Relaxed surfaces of LiMgBi (F-43m)

Miller indices refer to the conventional cell with roughly a = 6.8 Å. A slab's termination, or an adsorbate's site, needn't be the most stable one. Unless it was free, the lattice is the bulk crystal's, which may come from another functional.

A (111) slab (4 Bi, 4 Li and 4 Mg atoms), relaxed in r2SCAN with the first 6 atoms held:
12
Lattice="4.7916 0 0 -2.3958 4.1497 0 0 0 28.1532" pbc="T T F"
Li 2.396 1.383 11.142
Bi 0 0 12.12
Mg 0 2.766 13.099
Li 0 0 15.055
Bi 0 2.766 16.033
Mg 2.396 1.383 17.011
Li 0 2.766 7.418
Bi 2.396 1.383 8.181
Mg 0 0 9.131
Li 0 2.766 18.849
Bi 2.396 1.383 20.095
Mg 0 0 20.627

A (110) slab (7 Bi, 7 Li and 7 Mg atoms), relaxed in r2SCAN:
21
Lattice="4.7916 0 0 0 6.7764 0 0 0 28.8349" pbc="T T F"
Bi 2.396 1.738 7.06
Li 0 3.359 7.259
Mg 0 0.367 7.716
Mg 2.396 3.27 9.545
Bi 0 5.018 9.626
Li 2.396 6.732 9.631
Bi 2.396 1.668 12.023
Li 0 3.344 12.037
Mg 0 6.748 12.023
Mg 2.396 3.353 14.417
Bi 0 5.053 14.417
Li 2.396 6.749 14.417
Bi 2.396 1.668 16.812
Li 0 3.344 16.798
Mg 0 6.748 16.812
Bi 0 5.018 19.209
Li 2.396 6.732 19.204
Mg 2.396 3.27 19.29
Mg 0 0.367 21.118
Li 0 3.359 21.576
Bi 2.396 1.738 21.775

A (331) slab (10 Bi, 10 Li and 10 Mg atoms), relaxed in r2SCAN with the first 12 atoms held:
30
Lattice="4.7916 0 0 2.3958 10.4431 0 0 0 29.2288" pbc="T T F"
Li 4.792 4.397 11.894
Bi 2.396 2.748 12.282
Mg 4.792 1.099 12.671
Li 2.396 8.245 13.448
Bi 4.792 6.596 13.837
Mg 2.396 4.947 14.226
Li 2.396 1.649 15.003
Bi 0 0 15.392
Mg 4.792 8.794 15.78
Li 4.792 5.496 16.558
Bi 2.396 3.847 16.946
Mg 4.792 2.199 17.335
Li 4.792 3.41 7.278
Bi 2.396 1.727 7.456
Mg 4.792 0.528 8.358
Li 2.396 6.98 8.95
Bi 4.792 5.521 9.145
Mg 2.396 3.821 9.517
Li 2.396 0.58 10.305
Bi 2.396 9.326 10.732
Mg 4.792 7.653 11.062
Li 2.396 9.256 18.007
Bi 4.792 7.652 18.555
Mg 2.396 5.954 19.007
Li 2.396 2.879 19.666
Mg 4.792 10.088 19.966
Bi 4.792 1.099 20.135
Li 4.792 6.544 21.216
Mg 4.792 3.534 21.609
Bi 2.396 5.055 21.804

A (211) slab (20 Bi, 20 Li and 20 Mg atoms), relaxed in r2SCAN with the first 18 atoms held:
60
Lattice="9.5833 0 0 0 11.737 0 0 0 28.2922" pbc="T T F"
Bi 0 0.978 12.763
Bi 4.792 0.978 12.763
Mg 0 3.912 12.763
Mg 4.792 3.912 12.763
Li 0 9.781 12.763
Li 4.792 9.781 12.763
Mg 2.396 0 14.146
Mg 7.187 0 14.146
Li 2.396 5.869 14.146
Li 7.187 5.869 14.146
Bi 2.396 8.803 14.146
Bi 7.187 8.803 14.146
Li 0 1.956 15.529
Li 4.792 1.956 15.529
Bi 0 4.89 15.529
Bi 4.792 4.89 15.529
Mg 0 7.825 15.529
Mg 4.792 7.825 15.529
Bi 4.792 4.769 6.894
Li 4.792 1.755 7.083
Bi 2.36 0.887 8.479
Bi 7.224 0.887 8.479
Mg 2.985 3.594 8.711
Mg 6.598 3.594 8.711
Li 2.429 9.865 8.718
Li 7.154 9.865 8.718
Mg 4.792 6.145 9.311
Bi 0 8.828 9.825
Mg 0 0.059 9.9
Mg 4.792 0.164 9.892
Li 0 6.036 10.146
Bi 4.792 8.857 10.095
Li 2.377 1.803 11.279
Li 7.206 1.803 11.279
Bi 2.436 4.97 11.324
Bi 7.147 4.97 11.324
Mg 2.259 7.962 11.306
Mg 7.324 7.962 11.306
Li 4.792 6.868 12.429
Bi 2.409 1.004 16.933
Bi 7.174 1.004 16.933
Li 2.471 9.822 16.872
Li 7.112 9.822 16.872
Mg 2.384 3.981 17.021
Mg 7.2 3.981 17.021
Mg 0 11.553 17.796
Bi 0 8.793 18.341
Li 0 5.541 18.401
Li 4.792 5.694 18.374
Bi 4.792 8.855 18.359
Mg 4.792 0.164 18.486
Mg 2.4 7.463 19.106
Mg 7.183 7.463 19.106
Li 2.51 1.905 19.762
Li 7.074 1.905 19.762
Bi 2.29 4.786 19.828
Bi 7.293 4.786 19.828
Mg 4.792 3.693 20.582
Li 4.792 10.088 20.918
Bi 4.792 0.982 21.23
